Relaxed structures: Fd-3m La2Sn2O7(100) on I4/mmm Ba4As2O(001)

1 cell of La2Sn2O7(100) on 2 of Ba4As2O(001), with [01-1] along [1-10]; the film is strained by −4.0% and −4.0% in the plane and +3.7% along its normal. The learned potential PET-MAD placed the film on the substrate, for up to three pairs of terminations. DFT then relaxed up to 6 Å on each side of the interface, with the rest of the substrate held and the rest of the film rigid, and the same atoms of each slab alone.

The interface (12 As, 24 Ba, 14 La, 55 O and 14 Sn atoms), relaxed in r2SCAN+rVV10:
119
Lattice="5.1361 5.1361 0 -5.1361 5.1361 0 0 0 57.6" pbc="T T F"
Ba 0.001 0.014 6.734
Ba 0.001 5.15 6.734
As 2.565 2.566 7.467
As 2.565 7.702 7.467
O 0.003 0.004 9.298
O 0.003 5.14 9.298
Ba -0.003 2.574 9.714
Ba -2.571 5.139 9.71
Ba 2.565 5.139 9.71
Ba -0.003 7.71 9.714
As -2.568 2.568 12.204
As 2.568 2.568 12.204
Ba 0 0 12.883
Ba 0 5.136 12.883
Ba -2.568 2.568 15.464
Ba 2.568 2.568 15.464
As 0 0 16.143
As 0 5.136 16.143
O -2.568 2.568 18.484
Ba 0 2.568 18.484
O 2.568 2.568 18.484
Ba -2.568 5.136 18.484
Ba 2.568 5.136 18.484
Ba 0 7.704 18.484
As 0 0 20.825
As 0 5.136 20.825
Ba -2.568 2.568 21.504
Ba 2.568 2.568 21.504
Ba 0 0 24.085
Ba 0 5.136 24.085
As -2.568 2.568 24.764
As 2.568 2.568 24.764
O -0.005 5.146 26.662
O 0.01 10.259 26.673
Ba -0.008 2.572 27.077
Ba 2.562 5.121 27.079
Ba -2.573 5.184 27.107
Ba -0.058 7.704 27.122
As 2.459 2.634 29.235
As 2.527 7.708 29.424
Ba -4.835 5.021 31.069
Ba 0.425 4.862 31.176
Sn -2.252 2.392 31.866
La -1.962 7.277 32.047
O -0.981 1.154 32.698
O 1.685 3.626 32.801
O -1.431 3.845 32.904
O 1.468 6.7 32.947
O -3.444 5.85 33.068
O -0.523 8.747 33.068
O -0.84 6.136 33.77
La 0.363 2.421 34.404
La 2.884 4.94 34.407
Sn -2.251 4.968 34.512
Sn 0.334 7.544 34.518
O -3.497 3.66 35.34
O -0.943 1.111 35.74
O -0.944 4.095 35.823
O 1.205 6.243 35.834
O -3.091 6.267 35.841
O -0.966 8.389 35.842
O 1.616 3.683 36.304
La -2.21 2.371 37.247
La -4.822 4.988 37.248
Sn 0.336 4.96 37.223
Sn -2.243 7.543 37.236
O -0.95 6.249 38.099
O -3.518 3.68 38.593
O -0.493 3.675 38.587
O 1.612 5.792 38.595
O -3.515 6.708 38.596
O -1.408 8.823 38.588
O -0.952 1.113 39.087
Sn 0.332 2.397 39.98
La -2.235 4.966 39.98
Sn 2.901 4.965 39.98
La 0.333 7.532 39.98
O 1.618 3.68 40.874
O -0.956 3.223 41.365
O -0.951 6.249 41.369
O 2.075 6.242 41.373
O -3.977 6.254 41.372
O -0.947 9.275 41.365
O -3.517 3.682 41.861
Sn -2.235 2.397 42.756
Sn -4.804 4.965 42.755
La 0.333 4.964 42.757
La -2.236 7.533 42.755
O -0.95 1.113 43.651
O -1.408 3.687 44.14
O 1.619 3.68 44.146
O -3.524 5.792 44.147
O 1.621 6.708 44.148
O -0.492 8.811 44.14
O -0.952 6.249 44.639
Sn 0.349 7.548 45.535
La 0.298 2.364 45.594
Sn -2.245 4.957 45.55
La 2.934 4.997 45.591
O -3.517 3.682 46.45
O 1.184 6.235 46.839
O -0.963 8.381 46.841
O -0.926 4.102 46.856
O -3.1 6.272 46.86
O -0.958 1.111 47.083
O 1.627 3.688 47.326
Sn 0.353 4.961 48.201
Sn -2.239 7.55 48.202
La -2.274 2.41 48.571
La -4.8 4.929 48.578
O -1.07 6.128 48.921
O 1.469 5.904 49.596
O -1.298 8.662 49.601
O -0.433 3.739 49.658
O -3.461 6.76 49.657
O 1.42 8.618 50.04
O -1.009 1.057 50.258
La -0.035 7.156 50.734
Sn 0.305 2.368 50.859

The strained slab of Fd-3m La2Sn2O7(100) alone (14 La, 49 O and 14 Sn atoms), relaxed in r2SCAN+rVV10:
77
Lattice="5.1361 5.1361 0 -5.1361 5.1361 0 0 0 32" pbc="T T F"
O 0.502 8.152 5.375
La -1.482 7.355 6.453
Sn -3.541 3.572 6.87
O 2.023 3.373 7.483
O -3.404 5.561 7.479
O -1.597 3.614 7.64
O 1.682 6.91 7.892
O -0.302 8.89 7.895
O -0.905 6.276 8.402
La 0.367 2.477 8.828
La 2.789 4.957 8.975
Sn -2.203 4.975 9.139
Sn 0.34 7.53 9.33
O -3.484 3.723 10.129
O -0.915 1.146 10.22
O -0.88 4.115 10.416
O -3.089 6.308 10.398
O 1.228 6.235 10.566
O -0.965 8.426 10.553
O 1.605 3.681 10.879
La -2.178 2.387 11.827
La -4.818 5.02 11.811
Sn -2.262 7.548 11.846
Sn 0.342 4.943 11.863
O -0.958 6.252 12.723
O -3.525 3.683 13.217
O -0.5 3.678 13.211
O 1.605 5.795 13.219
O -3.522 6.711 13.22
O -1.416 8.826 13.211
O -0.959 1.116 13.71
Sn 0.325 2.4 14.604
La -2.242 4.969 14.604
Sn 2.894 4.968 14.604
La 0.326 7.535 14.603
O 1.611 3.682 15.497
O -0.963 3.226 15.988
O 2.068 6.245 15.997
O -3.984 6.257 15.996
O -0.958 6.252 15.993
O -0.954 9.278 15.988
O -3.525 3.685 16.484
Sn -2.243 2.4 17.38
Sn -4.811 4.968 17.379
La 0.326 4.967 17.38
La -2.243 7.536 17.379
O -0.958 1.116 18.275
O -1.416 3.689 18.764
O 1.611 3.683 18.769
O -3.532 5.795 18.771
O 1.614 6.711 18.772
O -0.5 8.814 18.763
O -0.959 6.252 19.262
La 0.29 2.367 20.218
Sn -2.252 4.96 20.174
La 2.927 5 20.214
Sn 0.342 7.551 20.159
O -3.524 3.685 21.073
O -0.933 4.105 21.48
O 1.176 6.238 21.463
O -3.108 6.274 21.483
O -0.97 8.383 21.465
O -0.966 1.114 21.706
O 1.619 3.691 21.95
Sn 0.346 4.964 22.825
Sn -2.246 7.553 22.826
La -2.282 2.413 23.195
La -4.807 4.931 23.201
O -1.078 6.13 23.545
O 1.462 5.907 24.219
O -1.305 8.665 24.224
O -0.44 3.742 24.281
O -3.468 6.763 24.28
O 1.412 8.621 24.664
O -1.016 1.06 24.882
La -0.043 7.159 25.358
Sn 0.298 2.37 25.483

The interface (12 As, 24 Ba, 14 La, 55 O and 14 Sn atoms), relaxed in r2SCAN+rVV10:
119
Lattice="5.1361 5.1361 0 -5.1361 5.1361 0 0 0 60.48" pbc="T T F"
Ba 0.001 0.014 7.602
Ba 0.001 5.15 7.602
As 2.565 2.566 8.335
As 2.565 7.702 8.335
O 0.003 0.004 10.166
O 0.003 5.14 10.166
Ba -0.003 2.574 10.582
Ba -2.571 5.139 10.578
Ba 2.565 5.139 10.578
Ba -0.003 7.71 10.582
As -2.568 2.568 13.072
As 2.568 2.568 13.072
Ba 0 0 13.751
Ba 0 5.136 13.751
Ba -2.568 2.568 16.332
Ba 2.568 2.568 16.332
As 0 0 17.011
As 0 5.136 17.011
O -2.568 2.568 19.352
Ba 0 2.568 19.352
O 2.568 2.568 19.352
Ba -2.568 5.136 19.352
Ba 2.568 5.136 19.352
Ba 0 7.704 19.352
As 0 0 21.693
As 0 5.136 21.693
Ba -2.568 2.568 22.372
Ba 2.568 2.568 22.372
Ba 0 0 24.953
Ba 0 5.136 24.953
As -2.568 2.568 25.632
As 2.568 2.568 25.632
O -0.012 5.175 27.5
O 0.018 10.225 27.53
Ba -0.017 2.562 27.92
Ba -0.007 7.701 27.88
Ba -2.555 5.136 27.971
Ba 2.552 5.13 27.964
As 2.203 2.672 30.332
As -2.235 2.428 30.385
O 0.095 5.059 31.8
Ba -0.156 7.466 32.014
Sn -0.129 3.014 32.123
Ba -2.95 5.191 32.141
La 2.582 5.12 32.35
O -0.129 0.993 33.184
O -1.46 3.585 33.642
O 1.317 3.539 33.703
O 1.488 6.518 33.737
O -1.793 6.487 33.874
O 3.972 3.999 34.231
La -0.105 5.181 34.898
Sn -0.15 0.323 35.145
Sn 2.577 2.745 35.117
La 2.317 7.878 35.306
O 1.186 1.526 36.001
O -1.365 4.079 36.537
O 1.735 4.068 36.498
O 3.71 6.255 36.458
O 0.699 9.267 36.48
O -1.369 7.1 36.576
O 1.173 6.63 37.1
La -0.055 2.849 37.91
La -2.608 5.399 37.907
Sn 2.473 5.358 37.922
Sn -0.097 7.936 37.927
O 3.766 4.089 38.805
O 1.198 1.52 39.3
O 1.201 4.548 39.302
O -0.913 6.651 39.294
O 3.308 6.662 39.294
O 1.192 8.767 39.301
O -1.372 4.088 39.793
La -0.087 0.236 40.686
Sn -2.655 2.805 40.687
La 2.481 2.806 40.686
Sn -0.088 5.372 40.687
O 1.198 6.655 41.58
O -1.367 1.979 42.071
O -3.481 4.082 42.079
O 0.739 4.093 42.078
O 3.765 4.088 42.075
O -1.376 6.199 42.071
O 1.199 1.522 42.567
Sn -0.088 2.805 43.462
Sn -2.656 5.373 43.462
La 2.481 5.372 43.461
La -0.087 7.94 43.463
O -1.37 4.089 44.357
O -0.913 1.515 44.846
O -1.828 6.662 44.846
O 1.192 3.631 44.853
O -3.935 4.548 44.854
O 1.198 6.656 44.852
O 3.764 4.088 45.345
Sn -0.068 0.244 46.227
Sn 2.473 2.78 46.203
La -0.131 5.335 46.235
La -2.651 2.88 46.277
O 1.2 1.523 47.106
O -1.381 7.03 47.506
O 0.66 9.142 47.506
O 1.631 4.049 47.67
O -1.336 4.06 47.777
O 3.897 6.249 47.764
O 1.31 6.646 47.975
Sn -0.12 7.838 48.85
Sn 2.53 5.361 48.891
La 0.09 2.724 49.093
La -2.419 5.457 49.362
O 3.559 3.878 49.761
O -0.513 6.355 50.106
O 1.122 8.784 50.148
O 0.787 1.155 50.649
O -1.323 3.619 50.755
O 2.677 6.016 50.852
Sn 2.248 7.84 51.482
La -0.356 9.906 51.665
O 1.148 8.531 52.897

The strained slab of Fd-3m La2Sn2O7(100) alone (14 La, 49 O and 14 Sn atoms), relaxed in r2SCAN+rVV10:
77
Lattice="5.1361 5.1361 0 -5.1361 5.1361 0 0 0 35.84" pbc="T T F"
O 1.23 3.393 7.093
La 2.751 4.74 8.341
Sn 0.138 2.696 8.505
O -0.292 0.88 9.152
O -1.409 3.618 9.242
O 1.602 6.28 9.364
O 1.272 3.613 9.846
O -2.232 6.323 9.91
O -1.161 9.002 10.243
La -0.307 5.437 10.657
La 2.322 7.856 10.906
Sn -0.136 0.214 11.11
Sn 2.516 2.684 11.152
O 1.08 1.498 12.028
O -1.403 4.042 12.231
O 3.636 6.231 12.242
O 0.766 9.169 12.325
O 1.723 4.001 12.479
O -1.359 7.016 12.495
O 1.193 6.646 12.889
La -0.095 2.855 13.733
La -2.62 5.321 13.764
Sn 2.458 5.364 13.772
Sn -0.079 7.899 13.797
O 3.764 4.073 14.657
O -0.914 6.635 15.145
O 3.306 6.647 15.146
O 1.197 1.504 15.151
O 1.199 4.532 15.154
O 1.19 8.751 15.153
O -1.373 4.073 15.644
La -0.089 0.22 16.538
Sn -2.657 2.789 16.538
La 2.479 2.79 16.538
Sn -0.089 5.356 16.538
O 1.196 6.639 17.432
O -1.368 1.963 17.922
O -3.483 4.066 17.931
O 0.738 4.078 17.93
O 3.763 4.072 17.927
O -1.378 6.183 17.922
O 1.197 1.506 18.418
Sn -0.09 2.789 19.313
Sn -2.657 5.357 19.314
La 2.479 5.357 19.313
La -0.088 7.924 19.314
O -1.372 4.073 20.209
O -0.914 1.499 20.698
O 1.19 3.615 20.705
O -3.937 4.532 20.706
O -1.83 6.646 20.698
O 1.197 6.64 20.703
O 3.763 4.073 21.197
Sn -0.07 0.228 22.079
Sn 2.471 2.764 22.055
La -2.652 2.864 22.129
La -0.133 5.319 22.087
O 1.198 1.507 22.957
O -1.383 7.014 23.358
O 0.658 9.126 23.358
O 1.629 4.033 23.522
O -1.338 4.044 23.628
O 3.895 6.233 23.616
O 1.309 6.63 23.826
Sn 2.529 5.346 24.743
Sn -0.122 7.822 24.702
La 0.089 2.708 24.944
La -2.421 5.441 25.214
O 3.558 3.862 25.613
O -0.515 6.339 25.958
O 1.12 8.768 25.999
O 0.786 1.139 26.5
O -1.324 3.603 26.606
O 2.675 6.001 26.704
Sn 2.246 7.825 27.334
La -0.358 9.89 27.517
O 1.146 8.515 28.749

The interface (12 As, 24 Ba, 14 La, 55 O and 14 Sn atoms), relaxed in r2SCAN+rVV10:
119
Lattice="5.1361 5.1361 0 -5.1361 5.1361 0 0 0 60.48" pbc="T T F"
Ba 0.001 0.014 6.701
Ba 0.001 5.15 6.701
As 2.565 2.566 7.434
As 2.565 7.702 7.434
O 0.003 0.004 9.265
O 0.003 5.14 9.265
Ba -0.003 2.574 9.681
Ba -2.571 5.139 9.677
Ba 2.565 5.139 9.677
Ba -0.003 7.71 9.681
As -2.568 2.568 12.171
As 2.568 2.568 12.171
Ba 0 0 12.849
Ba 0 5.136 12.849
Ba -2.568 2.568 15.431
Ba 2.568 2.568 15.431
As 0 0 16.109
As 0 5.136 16.109
O -2.568 2.568 18.451
Ba 0 2.568 18.451
O 2.568 2.568 18.451
Ba -2.568 5.136 18.451
Ba 2.568 5.136 18.451
Ba 0 7.704 18.451
As 0 0 20.792
As 0 5.136 20.792
Ba -2.568 2.568 21.47
Ba 2.568 2.568 21.47
Ba 0 0 24.052
Ba 0 5.136 24.052
As -2.568 2.568 24.731
As 2.568 2.568 24.731
O -0.011 5.141 26.627
O 0.01 0.015 26.818
Ba 2.549 5.128 26.928
Ba 0.003 2.601 27.102
Ba -0.049 7.683 27.072
Ba -2.548 5.128 27.173
As 2.49 7.621 29.237
As 2.523 2.582 29.439
Ba 4.949 5.172 30.048
Ba 0.786 5.309 30.678
O 2.892 4.77 32.025
O 0.191 1.426 32.077
La 1.993 2.639 33.057
Sn 4.023 5.773 33.34
O 0.666 4.011 34.312
O 2.83 6.986 34.397
O 3.581 4.161 34.554
O 0.442 1.122 34.669
O -1.941 6.579 35.025
La -0.772 2.984 35.822
La 1.71 5.437 35.819
Sn -3.401 5.56 36.039
Sn -0.84 8.051 35.988
O 0.498 9.321 36.882
O 3.005 3.742 37.299
O -2.075 4.647 37.298
O 0.047 6.747 37.299
O 3.052 6.76 37.253
O 0.912 1.687 37.352
O 0.479 4.215 37.836
Sn 1.751 2.944 38.732
Sn -0.799 5.484 38.717
La 4.309 5.512 38.695
La 1.784 8.032 38.687
O -2.089 6.777 39.598
O 0.482 2.1 40.095
O -1.631 4.203 40.087
O 2.589 4.215 40.087
O 0.473 6.32 40.094
O 0.48 9.344 40.093
O 3.046 6.777 40.586
Sn -0.806 2.925 41.48
La -3.374 5.494 41.479
Sn 1.763 5.493 41.48
La -0.806 8.06 41.479
O 0.479 4.207 42.373
O 0.021 1.646 42.871
O -2.095 3.751 42.864
O 3.051 4.667 42.864
O -2.09 6.777 42.869
O 0.936 6.77 42.873
O 0.48 9.346 43.36
La 1.762 2.925 44.255
La -0.805 5.492 44.256
Sn 4.33 5.493 44.255
Sn 1.762 8.061 44.256
O 3.047 6.777 45.151
O 0.473 1.183 45.647
O -2.547 4.215 45.639
O 0.48 4.208 45.645
O 3.505 4.203 45.639
O 0.482 7.236 45.648
O -2.09 6.777 46.138
Sn -3.382 5.488 47.031
La 1.788 5.518 47.029
Sn -0.78 8.086 46.988
La -0.833 2.9 47.066
O 0.482 9.35 47.891
O 3.064 3.775 48.353
O 0.045 6.794 48.353
O 3.027 6.761 48.445
O 0.924 1.626 48.464
O -2.106 4.656 48.462
O 0.371 4.105 48.977
Sn 1.865 2.929 49.694
Sn -0.807 5.598 49.694
La 4.323 5.436 49.962
La 1.699 8.056 49.958
O -2.3 6.57 50.677
O 2.442 4.166 51.112
O 0.431 6.174 51.111
O 0.244 9.113 51.27
O 3.172 6.906 51.376
Sn 1.991 5.731 52.582
La -0.994 7.882 52.775
O 3.096 4.543 53.657
O 0.799 6.834 53.655

The strained slab of Fd-3m La2Sn2O7(100) alone (14 La, 49 O and 14 Sn atoms), relaxed in r2SCAN+rVV10:
77
Lattice="5.1361 5.1361 0 -5.1361 5.1361 0 0 0 35.84" pbc="T T F"
O 0.1 1.733 7.143
O 2.936 4.572 7.142
La 1.905 2.765 8.028
Sn 4.052 5.755 8.204
O 2.879 6.927 9.413
O 0.656 4.015 9.524
O 0.486 1.054 9.669
O 3.618 4.184 9.667
O -1.943 6.613 10.124
La -0.795 2.941 10.832
La 1.73 5.465 10.832
Sn -3.42 5.618 11.09
Sn -0.947 8.091 11.09
O 0.561 9.245 11.801
O -2.115 4.678 12.321
O -0.009 6.785 12.322
O 3.024 6.783 12.344
O 0.874 1.683 12.432
O 2.989 3.797 12.43
O 0.432 4.239 12.896
La 1.741 8.064 13.717
Sn 1.695 2.977 13.8
Sn -0.842 5.51 13.755
La 4.261 5.548 13.773
O -2.132 6.803 14.652
O 0.44 2.126 15.149
O -1.674 4.229 15.14
O 2.546 4.24 15.14
O 0.43 6.345 15.148
O 0.437 9.37 15.146
O 3.003 6.803 15.639
Sn -0.849 2.95 16.533
La -3.417 5.52 16.532
Sn 1.72 5.519 16.533
La -0.848 8.086 16.532
O 0.437 4.233 17.426
O -0.022 1.671 17.925
O -2.138 3.777 17.917
O 3.008 4.693 17.917
O -2.133 6.803 17.922
O 0.894 6.796 17.926
O 0.437 9.372 18.413
La 1.719 2.951 19.308
La -0.848 5.518 19.309
Sn 4.287 5.519 19.308
Sn 1.719 8.087 19.309
O 3.004 6.803 20.204
O 0.43 1.209 20.7
O -2.59 4.24 20.692
O 0.437 4.234 20.698
O 3.462 4.229 20.692
O 0.439 7.262 20.701
O -2.133 6.803 21.191
Sn -0.823 8.112 22.041
La -0.876 2.926 22.119
Sn -3.425 5.513 22.085
La 1.746 5.543 22.082
O 0.44 9.375 22.945
O 3.021 3.801 23.406
O 0.002 6.819 23.406
O 0.881 1.652 23.517
O -2.149 4.682 23.515
O 2.984 6.787 23.498
O 0.328 4.131 24.031
Sn 1.822 2.954 24.747
Sn -0.85 5.624 24.747
La 4.28 5.462 25.015
La 1.656 8.082 25.011
O -2.343 6.596 25.73
O 2.399 4.191 26.165
O 0.388 6.2 26.165
O 0.201 9.139 26.323
O 3.129 6.931 26.429
Sn 1.948 5.757 27.635
La -1.037 7.908 27.828
O 3.053 4.568 28.71
O 0.756 6.86 28.708
